Relaxed surfaces of ThBa2O4 (Pbam)

Miller indices refer to the conventional cell with roughly a = 6.5 Å, b = 11.0 Å, c = 3.8 Å. A slab's termination, or an adsorbate's site, needn't be the most stable one. Unless it was free, the lattice is the bulk crystal's, which may come from another functional.

A (010) slab (4 Ba, 8 O and 2 Th atoms), relaxed in r2SCAN:
14
Lattice="3.7518 0 0 0 6.4713 0 0 0 25.5429" pbc="T T F"
Ba 1.876 0.489 8.143
O 0 2 8.091
O 1.876 4.735 9.567
Th 0 3.287 9.951
O 1.876 1.888 10.47
Ba 1.876 6.117 12.01
O 0 4.135 12.058
O 0 0.899 13.485
Ba 1.876 2.881 13.533
O 1.876 5.124 15.073
Th 0 0.052 15.592
O 1.876 1.5 15.976
Ba 1.876 3.725 17.4
O 0 5.236 17.452

A (111) slab (16 Ba, 32 O and 8 Th atoms), relaxed in r2SCAN:
56
Lattice="7.4802 0 0 1.8817 11.598 0 0 0 27.1973" pbc="T T F"
O 1.875 3.191 8.106
Ba 3.309 8.945 8.238
Ba 6.799 2.943 8.497
O 5.057 4.76 8.505
O 2.254 11.143 8.605
O 8.323 8.555 8.753
O 4.95 1.134 9.144
Th 2.895 4.853 9.054
Th 7.597 10.662 9.08
Ba 6.287 6.859 9.331
Ba 2.28 1.04 9.483
O 5.416 9.833 9.592
O 3.543 6.935 9.869
O 8.229 5.272 10.095
O 7.585 2.184 10.972
O 3.099 3.851 11.083
O 7.753 10.422 11.325
Ba 1.539 7.86 11.366
Ba 4.974 2.065 11.647
O 6.356 7.619 11.918
Th 5.558 9.746 12.02
O 2.935 0.293 12.123
Th 0.892 4.017 12.052
Ba 4.355 5.964 12.466
Ba 0.318 0.068 12.679
O 3.453 9.052 12.823
O 6.238 4.213 13.089
O 1.703 5.858 13.14
O 5.731 1.198 14.057
O 1.196 2.843 14.108
O 5.862 9.602 14.374
Ba 7.115 6.988 14.518
Ba 3.078 1.092 14.731
Th 6.542 3.039 15.145
O 4.499 6.763 15.074
Th 3.758 8.908 15.178
O 2.96 11.036 15.279
Ba 2.46 4.992 15.55
Ba 7.776 10.795 15.832
O 1.562 8.233 15.873
O 4.335 3.205 16.114
O 7.329 4.873 16.225
O 6.685 1.784 17.103
O 3.89 0.121 17.328
O 3.899 8.821 17.605
Ba 5.154 6.017 17.714
Ba 1.146 0.197 17.867
Th 4.538 2.203 18.144
O 2.483 5.923 18.054
Th 1.718 7.992 18.117
O 8.473 10.099 18.444
O 7.061 7.511 18.592
O 2.376 2.296 18.693
Ba 8.114 4.113 18.7
Ba 6.006 9.709 18.959
O 5.558 3.866 19.091

A (110) slab (8 Ba, 16 O and 4 Th atoms), relaxed in r2SCAN:
28
Lattice="3.7518 0 0 0 12.8786 0 0 0 25.6158" pbc="T T F"
Ba 1.876 9.241 8.091
O 0 1.487 8.369
Ba 1.876 3.082 8.546
O 1.876 6.556 8.604
O 1.876 11.488 9.276
O 0 8.795 9.62
Th 0 12.811 9.948
Th 0 6.468 10.01
O 0 4.225 10.238
O 1.876 1.106 10.927
O 1.876 6.833 11.453
Ba 1.876 9.716 11.562
O 0 11.583 11.925
Ba 1.876 3.525 12.122
Ba 1.876 12.734 13.494
O 0 4.676 13.69
Ba 1.876 6.542 14.053
O 1.876 9.426 14.162
O 1.876 2.275 14.688
O 0 12.034 15.378
Th 0 9.79 15.606
Th 0 3.448 15.668
O 0 7.463 15.996
O 1.876 4.771 16.34
O 1.876 9.703 17.012
Ba 1.876 0.298 17.07
O 0 1.894 17.247
Ba 1.876 7.018 17.525

A (101) slab (16 Ba, 32 O and 8 Th atoms), relaxed in r2SCAN:
56
Lattice="7.4802 0 0 0 11.1346 0 0 0 29.0007" pbc="T T F"
O 4.687 1.911 8.545
O 0.427 0.332 8.592
Ba 1.431 9.276 8.68
Th 5.691 0.038 8.967
Ba 2.139 2.158 8.953
O 6.424 9.025 9.248
O 3.579 10.357 9.749
O 3.114 5.232 9.901
O 0.253 3.601 10.102
Ba 4.415 7.573 10.256
Ba 5.073 3.621 10.453
Th 1.049 5.595 10.62
O 1.705 7.774 10.833
O 5.852 0.405 11.201
O 6.353 6.177 11.429
O 2.891 2.001 11.521
Ba 7.13 9.104 11.945
Th 3.67 11.062 12.033
Ba 0.28 1.938 12.194
O 4.492 8.987 12.562
O 1.247 5.186 12.84
O 1.56 10.611 13.003
O 5.739 3.506 13.176
Ba 2.482 7.579 13.58
Th 6.494 5.59 13.711
Ba 3.119 3.559 13.776
O 7.294 7.659 14.225
O 3.981 0.466 14.342
O 4.37 6.033 14.658
O 1.057 2.092 14.776
Ba 5.232 9.126 15.225
Th 1.857 0.023 15.29
Ba 5.87 2.012 15.42
O 2.612 9.074 15.825
O 6.791 5.044 15.998
O 7.104 10.753 16.161
O 3.859 3.419 16.439
Ba 0.59 7.506 16.806
Th 4.681 5.494 16.968
Ba 1.221 3.536 17.056
O 5.46 7.569 17.48
O 1.998 0.609 17.572
O 2.499 5.972 17.799
O 6.646 2.206 18.168
Th 7.302 0.027 18.381
Ba 3.278 9.188 18.548
Ba 3.936 2.006 18.745
O 0.618 9.169 18.899
O 5.237 10.799 19.1
O 4.772 4.79 19.251
O 1.927 3.458 19.752
Th 2.66 5.605 20.034
Ba 6.212 7.725 20.048
Ba 6.92 3.709 20.321
O 0.444 5.9 20.408
O 3.664 7.479 20.456

A (110) slab (24 Ba, 48 O and 12 Th atoms), relaxed in r2SCAN:
84
Lattice="11.2553 0 0 0 12.8786 0 0 0 28.3643" pbc="T T F"
Ba 1.876 9.788 8.216
O 0.196 11.025 9.439
O 3.556 11.025 9.439
Ba 5.412 5.933 9.494
Ba 9.595 5.933 9.494
O 7.504 11.157 9.636
Ba 5.612 12.738 9.916
Ba 9.396 12.738 9.916
O 5.569 3.192 9.987
O 9.438 3.192 9.987
Ba 1.876 0.119 10.127
O 1.876 2.703 10.19
O 1.876 8.617 10.338
O 5.568 8.316 10.592
O 9.439 8.316 10.592
O 7.504 5.52 10.907
Th 7.504 9.567 11.201
Th 7.504 3.205 11.322
O 3.885 5.448 11.264
O 11.122 5.448 11.264
Th 3.78 9.641 11.348
Th 11.227 9.641 11.348
O 7.504 0.927 11.535
Th 0.001 3.172 11.473
Th 3.751 3.172 11.473
O 3.835 0.87 11.704
O 11.173 0.87 11.704
O 5.634 10.827 12.149
O 9.373 10.827 12.149
O 1.876 10.765 12.337
Ba 1.876 6.36 12.651
O 5.705 3.435 12.858
O 9.302 3.435 12.858
O 1.876 3.527 12.928
Ba 5.666 6.464 12.926
Ba 9.341 6.464 12.926
O 3.776 8.389 13.224
O 7.504 8.437 13.197
O 11.231 8.389 13.224
Ba 5.67 0.291 13.501
Ba 9.337 0.291 13.501
Ba 1.876 0.333 13.615
Ba 1.876 9.422 14.749
Ba 5.67 9.464 14.863
Ba 9.337 9.464 14.863
O 3.776 1.366 15.14
O 11.231 1.366 15.14
O 7.504 1.318 15.168
Ba 5.666 3.291 15.439
Ba 9.341 3.291 15.439
O 1.876 6.228 15.436
O 5.705 6.321 15.506
O 9.302 6.321 15.506
Ba 1.876 3.396 15.714
O 1.876 11.869 16.027
O 5.634 11.807 16.215
O 9.373 11.807 16.215
O 3.835 8.885 16.661
O 11.173 8.885 16.661
O 7.504 8.828 16.829
Th 0.001 6.583 16.891
Th 3.751 6.583 16.891
Th 3.78 0.115 17.017
Th 11.227 0.115 17.017
Th 7.504 6.55 17.042
O 3.885 4.308 17.1
O 11.122 4.308 17.1
Th 7.504 0.189 17.163
O 7.504 4.235 17.457
O 5.568 1.44 17.772
O 9.439 1.44 17.772
O 1.876 1.138 18.026
O 1.876 7.053 18.174
Ba 1.876 9.636 18.237
O 5.569 6.563 18.378
O 9.438 6.563 18.378
Ba 5.612 9.896 18.448
Ba 9.396 9.896 18.448
O 7.504 11.477 18.728
Ba 5.412 3.823 18.87
Ba 9.595 3.823 18.87
O 0.196 11.609 18.926
O 3.556 11.609 18.926
Ba 1.876 12.846 20.148
